Relaxed point defects in TlAlS2 (C2/c)

Each is one defect in a periodic cell, named by the atoms that it adds and removes. Nearby atoms may have rearranged, and its site needn't be the most stable one. Unless it was free, the lattice is the bulk crystal's, which may come from another functional.

Be in place of one Al atom (Al15BeS32Tl16, charge -1), loosely relaxed in r2SCAN:
64
Lattice="0 -10.3302 0 -10.3323 0 0.0101 2.5923 0 -15.0351" pbc="T T T"
S -3.235 -8.388 -13.904
S -0.61 -5.862 -13.85
S 1.923 -3.206 -13.911
S -5.773 -0.696 -13.859
Tl 1.821 -8.256 -13.489
Tl -5.693 -5.943 -13.465
Tl -3.396 -3.138 -13.484
Tl -0.547 -0.759 -13.355
Al -4.503 -9.683 -12.557
Al 0.662 -4.506 -12.562
Al -1.941 -7.133 -12.54
Al -7.107 -1.958 -12.543
S -5.852 -8.4 -11.286
S -0.619 -8.416 -11.256
S 1.927 -5.85 -11.269
S -3.234 -5.801 -11.271
S -0.686 -3.224 -11.289
S -3.231 -0.694 -11.267
S 1.925 -0.635 -11.278
S -5.792 -3.244 -11.248
Al -1.96 -9.69 -9.974
Al -4.514 -7.136 -9.981
Al -7.122 -4.53 -9.967
Al 0.652 -1.967 -9.976
Tl -8.523 -8.547 -9.184
Tl -0.529 -5.696 -9.178
Tl -3.369 -3.4 -9.197
Tl -5.693 -0.535 -9.175
S -5.785 -5.807 -8.667
S -0.623 -0.633 -8.668
S -3.266 -8.439 -8.622
S -8.432 -3.272 -8.617
S -7.03 -9.602 -6.36
S 0.657 -7.1 -6.427
S -1.892 -4.473 -6.36
S -4.441 -1.87 -6.408
Tl -1.933 -9.678 -5.819
Tl 0.559 -2.088 -5.789
Tl -4.626 -7.167 -5.735
Tl -7.188 -4.623 -5.707
Al -0.609 -5.821 -5.051
Al -5.777 -0.642 -5.067
Al -8.386 -8.35 -5.037
Al -3.217 -3.197 -5.048
S 0.644 -9.716 -3.81
S -1.966 -7.127 -3.804
S -4.53 -4.517 -3.795
S -7.128 -1.925 -3.807
S -4.533 -9.644 -3.722
S -7.143 -7.053 -3.703
S -9.645 -4.555 -3.723
S -1.915 -1.929 -3.715
Al -0.599 -8.368 -2.487
Be -8.426 -5.826 -2.498
Al -5.837 -3.221 -2.476
Al -3.251 -0.646 -2.428
Tl -7.11 -9.625 -1.743
Tl -4.759 -6.824 -1.676
Tl -1.68 -4.783 -1.712
Tl -9.705 -1.953 -1.721
S -1.886 -9.697 -1.164
S -9.678 -7.035 -1.191
S -7.133 -4.574 -1.249
S -4.579 -1.914 -1.118

Be in place of one Al atom (Al15BeS32Tl16, charge +1), relaxed in r2SCAN:
64
Lattice="0 -10.3302 0 -10.3323 0 0.0101 2.5923 0 -15.0351" pbc="T T T"
S 1.881 -3.215 -13.96
S -3.27 -8.383 -13.942
S -0.629 -5.827 -13.92
S -5.787 -0.681 -13.887
Tl -3.403 -3.149 -13.507
Tl 1.854 -8.324 -13.361
Tl -5.723 -5.901 -13.357
Tl -0.659 -0.703 -13.351
Al -4.528 -9.67 -12.577
Al -1.96 -7.125 -12.605
Al 0.634 -4.507 -12.583
Al -7.112 -1.958 -12.594
S -5.872 -8.389 -11.288
S -0.64 -8.399 -11.299
S -3.257 -5.793 -11.319
S 1.912 -5.839 -11.284
S -5.822 -3.251 -11.278
S -0.711 -3.224 -11.308
S -3.258 -0.679 -11.276
S 1.9 -0.646 -11.329
Al -1.967 -9.682 -9.993
Al -4.526 -7.118 -9.991
Al -7.138 -4.528 -9.959
Al 0.644 -1.98 -9.998
Tl -0.551 -5.693 -9.188
Tl -3.368 -3.38 -9.203
Tl -5.728 -0.554 -9.206
Tl -8.555 -8.554 -9.145
S -5.784 -5.785 -8.651
S -0.616 -0.62 -8.693
S -3.26 -8.41 -8.645
S -8.44 -3.264 -8.615
S -7.014 -9.561 -6.352
S 0.624 -7.075 -6.385
S -4.381 -1.814 -6.414
S -1.89 -4.47 -6.331
Tl -2.001 -9.753 -5.852
Tl 0.529 -2.039 -5.851
Tl -4.606 -7.162 -5.832
Tl -7.245 -4.678 -5.581
Al -5.748 -0.618 -5.075
Al -8.414 -8.354 -5.033
Al -0.645 -5.807 -5.015
Al -3.224 -3.188 -5.033
S -4.598 -4.522 -3.854
S -7.135 -1.936 -3.874
S 0.626 -9.736 -3.824
S -4.498 -9.625 -3.717
S -7.162 -7.06 -3.689
S -1.983 -7.045 -3.664
S -9.64 -4.544 -3.661
S -1.901 -1.988 -3.664
Al -0.598 -8.412 -2.486
Be -8.364 -5.794 -2.48
Al -5.848 -3.209 -2.497
Al -3.234 -0.66 -2.428
Tl -6.921 -9.802 -1.711
Tl -4.773 -6.774 -1.653
Tl -9.742 -1.808 -1.704
Tl -1.19 -5.046 -1.52
S -9.552 -7.102 -1.22
S -7.131 -4.559 -1.246
S -1.846 -9.732 -1.149
S -4.627 -1.881 -1.133

Be in place of one Al atom (Al15BeS32Tl16, atomic moments summing to 0.7 μB), relaxed in r2SCAN:
64
Lattice="0 -10.3302 0 -10.3323 0 0.0101 2.5923 0 -15.0351" pbc="T T T"
S -3.266 -8.369 -13.934
S -0.614 -5.845 -13.884
S 1.905 -3.204 -13.943
S -5.78 -0.691 -13.877
Tl 1.844 -8.277 -13.454
Tl -3.393 -3.157 -13.515
Tl -5.721 -5.904 -13.442
Tl -0.585 -0.732 -13.367
Al -4.514 -9.67 -12.576
Al -1.956 -7.122 -12.582
Al 0.654 -4.498 -12.578
Al -7.118 -1.957 -12.573
S -5.867 -8.393 -11.298
S -0.632 -8.402 -11.291
S -3.251 -5.789 -11.309
S 1.929 -5.846 -11.294
S -5.803 -3.243 -11.278
S -0.699 -3.22 -11.305
S -3.237 -0.683 -11.288
S 1.922 -0.627 -11.306
Al -1.956 -9.688 -9.989
Al -4.516 -7.129 -9.999
Al -7.127 -4.523 -9.975
Al 0.654 -1.968 -9.997
Tl -8.504 -8.524 -9.191
Tl -0.55 -5.707 -9.214
Tl -3.35 -3.368 -9.206
Tl -5.716 -0.555 -9.207
S -5.772 -5.786 -8.676
S -0.602 -0.616 -8.686
S -3.265 -8.43 -8.643
S -8.441 -3.275 -8.626
S 0.672 -7.094 -6.419
S -4.418 -1.868 -6.401
S -7.024 -9.601 -6.345
S -1.874 -4.469 -6.342
Tl -1.962 -9.745 -5.809
Tl -4.647 -7.182 -5.763
Tl 0.559 -2.06 -5.795
Tl -7.193 -4.644 -5.638
Al -0.608 -5.83 -5.053
Al -5.759 -0.643 -5.063
Al -8.395 -8.362 -5.029
Al -3.209 -3.201 -5.031
S -9.676 -9.74 -3.784
S -1.961 -7.117 -3.772
S -4.536 -4.533 -3.792
S -7.127 -1.944 -3.827
S -4.519 -9.648 -3.713
S -7.167 -7.063 -3.673
S -9.626 -4.563 -3.708
S -1.902 -1.964 -3.679
Al -0.593 -8.392 -2.487
Be -8.398 -5.795 -2.482
Al -5.826 -3.219 -2.479
Al -3.237 -0.658 -2.421
Tl -7.029 -9.716 -1.726
Tl -1.497 -4.893 -1.654
Tl -9.667 -1.927 -1.696
Tl -4.771 -6.812 -1.64
S -7.136 -4.57 -1.257
S -1.855 -9.718 -1.156
S -9.627 -7.045 -1.217
S -4.609 -1.887 -1.112
